Relaxed structures from a DFT study of a free-standing (001) film of 6 cation layers cut from polar orthorhombic (Pca21) HfO2; polar axis c, with 1 NH3 taken up on each face per 26 Å² cell, faces named by its polarization as cut

They can include metastable forms, forms that only their symmetry keeps from distorting, and reference structures, such as a clean host or a free molecule. Many lattices were held, and may come from another functional. Learned potentials proposed many of the starting structures, and made any amorphous part.

A film (6 H, 12 Hf, 2 N and 24 O atoms), relaxed in r2SCAN+rVV10:
44
Lattice="5.0147 0 0 0 5.2247 0 0 0 31.6" pbc="T T F"
H 3.104 2.64 6.998
H 2.681 4.2 7.16
N 2.677 3.305 7.637
H 1.692 3.033 7.801
O 0.24 2.111 8.446
O 0.083 4.72 8.437
Hf 4.106 3.372 9.454
Hf 0.97 0.745 9.673
O 2.545 2.021 10.373
O 2.52 4.645 10.362
O 0.036 2.076 11.019
O 4.973 4.677 11.018
Hf 3.545 0.772 11.838
Hf 1.5 3.381 11.821
O 2.943 2.485 12.889
O 2.075 5.101 12.872
O 4.58 0.689 13.614
O 0.454 3.303 13.603
Hf 3.984 2.425 14.656
Hf 1.056 5.035 14.655
O 2.485 1.1 15.534
O 2.554 3.715 15.534
O 0.048 1.2 16.065
O 4.994 3.812 16.064
Hf 1.476 2.491 16.942
Hf 3.564 5.101 16.944
O 2.973 1.618 17.981
O 2.074 4.226 17.992
O 0.462 2.421 18.725
O 4.596 5.039 18.718
Hf 4.001 1.54 19.76
Hf 1.033 4.151 19.776
O 2.5 0.214 20.577
O 2.56 2.832 20.582
O 0.03 0.313 21.232
O 4.981 2.918 21.213
Hf 1.563 1.598 21.928
Hf 3.445 4.221 22.131
O 2.642 0.505 23.14
O 2.146 3.105 23.106
H 0.79 3.887 23.824
N 4.806 4.125 23.989
H 4.725 5.011 24.476
H 4.399 3.425 24.602

A film (6 H, 12 Hf, 2 N and 24 O atoms), relaxed in r2SCAN+rVV10:
44
Lattice="5.0147 0 0 0 5.2247 0 0 0 31.6" pbc="T T F"
H 1.875 1.489 6.996
H 2.202 5.127 7.124
N 2.282 0.789 7.61
H 3.281 1.027 7.775
O 4.639 1.807 8.493
O 0.12 4.408 8.459
Hf 0.923 0.692 9.468
Hf 4.056 3.314 9.671
O 2.459 1.995 10.387
O 2.524 4.6 10.367
O 0.039 2.08 11.017
O 4.994 4.698 11.023
Hf 3.527 0.761 11.824
Hf 1.48 3.372 11.84
O 2.957 2.491 12.874
O 2.077 5.097 12.883
O 4.568 0.685 13.609
O 0.453 3.294 13.618
Hf 3.97 2.422 14.657
Hf 1.044 5.036 14.656
O 2.473 1.101 15.536
O 2.543 3.713 15.536
O 0.035 1.199 16.066
O 4.98 3.813 16.066
Hf 1.464 2.489 16.946
Hf 3.552 5.103 16.944
O 2.954 1.615 17.993
O 2.055 4.23 17.983
O 0.431 2.427 18.718
O 4.566 5.033 18.727
Hf 3.996 1.538 19.777
Hf 1.028 4.152 19.761
O 2.469 0.219 20.584
O 2.529 2.826 20.579
O 0.048 0.304 21.215
O 4.999 2.924 21.234
Hf 3.466 4.209 21.93
Hf 1.585 1.607 22.134
O 2.883 0.49 23.109
O 2.389 3.115 23.143
H 4.241 1.271 23.827
N 0.226 1.508 23.992
H 0.307 2.393 24.481
H 0.633 0.806 24.604

A film (6 H, 12 Hf, 2 N and 24 O atoms), relaxed in r2SCAN+rVV10:
44
Lattice="5.0147 0 0 0 5.2247 0 0 0 31.6" pbc="T T F"
H 3.149 4.128 6.995
H 2.823 2.541 7.12
N 2.741 3.427 7.607
H 1.742 3.665 7.771
O 4.898 1.818 8.458
O 0.385 4.443 8.49
Hf 4.099 3.329 9.466
Hf 0.966 0.726 9.669
O 2.499 2.013 10.365
O 2.564 4.633 10.384
O 0.029 2.11 11.02
O 4.984 4.717 11.015
Hf 3.542 0.784 11.838
Hf 1.496 3.398 11.822
O 2.946 2.508 12.88
O 2.067 5.126 12.873
O 4.57 0.704 13.616
O 0.453 3.32 13.605
Hf 3.979 2.444 14.653
Hf 1.052 5.054 14.655
O 2.48 1.12 15.534
O 2.55 3.734 15.533
O 0.043 1.218 16.063
O 4.989 3.83 16.064
Hf 1.471 2.509 16.942
Hf 3.559 5.119 16.944
O 2.967 1.635 17.981
O 2.071 4.243 17.992
O 0.456 2.438 18.724
O 4.592 5.056 18.717
Hf 3.996 1.555 19.76
Hf 1.028 4.167 19.776
O 2.495 0.229 20.577
O 2.555 2.848 20.582
O 0.024 0.327 21.232
O 4.976 2.932 21.213
Hf 1.557 1.612 21.928
Hf 3.439 4.235 22.132
O 2.629 0.514 23.143
O 2.145 3.115 23.108
H 0.786 3.9 23.823
N 4.803 4.142 23.987
H 4.728 5.03 24.472
H 4.394 3.446 24.605
